Relaxed crystal structures

ScOI (Pmmn), relaxed in HSE06:
{"group": "Pmmn", "origin": 1, "cell": {"a": 3.973, "b": 3.704, "c": 10.219}, "sites": [["Sc", "2b", 0, 0.5, 0.0858], ["O", "2a", 0, 0, 0.9775], ["I", "2a", 0, 0, 0.3017]]}

ScOI (P21/c), relaxed in HSE06:
{"group": "P2_1/c", "cell": {"a": 11.188, "b": 3.948, "c": 7.227, "beta": 111.22}, "sites": [["Sc", "4e", 0.0875, 0.2477, 0.1742], ["O", "4e", 0.0158, 0.7446, 0.1338], ["I", "4e", 0.2947, 0.056, 0.0399]]}

ScOI (C2/m), relaxed in HSE06:
{"group": "C2/m", "cell": {"a": 21.037, "b": 3.86, "c": 7.209, "beta": 93.62}, "sites": [["Sc", "4i", 0.2041, 0, 0.1172], ["Sc", "4i", 0.2055, 0, 0.616], ["O", "4i", 0.2547, 0, 0.3722], ["O", "4i", 0.2548, 0, 0.8797], ["I", "4i", 0.0968, 0, 0.8433], ["I", "4i", 0.3859, 0, 0.6506]]}

Au3ScO6 (R-3m), relaxed in HSE06:
{"group": "R-3m", "cell": {"a": 6.554, "c": 14.469}, "sites": [["Sc", "3b", 0, 0, 0.5], ["Au", "9e", 0.5, 0, 0], ["O", "18h", 0.1972, 0.8028, 0.0669]]}

Sc2O2S (P21/m), relaxed in r2SCAN:
{"group": "P2_1/m", "cell": {"a": 5.861, "b": 3.77, "c": 6.937, "beta": 106.91}, "sites": [["Sc", "2e", 0.1819, 0.25, 0.9193], ["Sc", "2e", 0.1767, 0.25, 0.4191], ["O", "2e", 0.9757, 0.25, 0.6234], ["O", "2e", 0.9738, 0.25, 0.114], ["S", "2e", 0.533, 0.25, 0.2602]]}

Sc2O2Se (P21/m), relaxed in HSE06:
{"group": "P2_1/m", "cell": {"a": 6.037, "b": 3.793, "c": 7.033, "beta": 106.72}, "sites": [["Sc", "2e", 0.1709, 0.25, 0.9153], ["Sc", "2e", 0.1694, 0.25, 0.4194], ["O", "2e", 0.9766, 0.25, 0.6227], ["O", "2e", 0.9796, 0.25, 0.1165], ["Se", "2e", 0.5369, 0.25, 0.2605]]}

Sc2O2Se (Pnma), relaxed in r2SCAN:
{"group": "Pnma", "cell": {"a": 11.572, "b": 3.796, "c": 7.042}, "sites": [["Sc", "4c", 0.086, 0.25, 0.8731], ["Sc", "4c", 0.0852, 0.25, 0.3773], ["O", "4c", 0.988, 0.25, 0.6285], ["O", "4c", 0.99, 0.25, 0.1215], ["Se", "4c", 0.2684, 0.25, 0.1272]]}

ScOI (P63/m), relaxed in HSE06:
{"group": "P6_3/m", "cell": {"a": 12.644, "c": 3.729}, "sites": [["Sc", "6h", 0.2218, 0.2127, 0.25], ["O", "6h", 0.1965, 0.1365, 0.75], ["I", "6h", 0.425, 0.1296, 0.25]]}

ScOI (P4/m), relaxed in HSE06:
{"group": "P4/m", "cell": {"a": 14.846, "c": 3.664}, "sites": [["Sc", "4j", 0.1248, 0.2123, 0], ["Sc", "4k", 0.2383, 0.0619, 0.5], ["O", "4j", -0.0074, 0.2074, 0], ["O", "4k", 0.1414, 0.1519, 0.5], ["I", "4j", 0.3361, 0.1875, 0], ["I", "4k", 0.1052, 0.3702, 0.5]]}

ScOI (P6cc), relaxed in HSE06:
{"group": "P6cc", "cell": {"a": 14.605, "c": 5.865}, "sites": [["Sc", "12d", 0.0708, 0.2643, 0], ["O", "12d", 0.0591, 0.2206, 0.3297], ["I", "12d", 0.114, 0.425, 0.675]]}
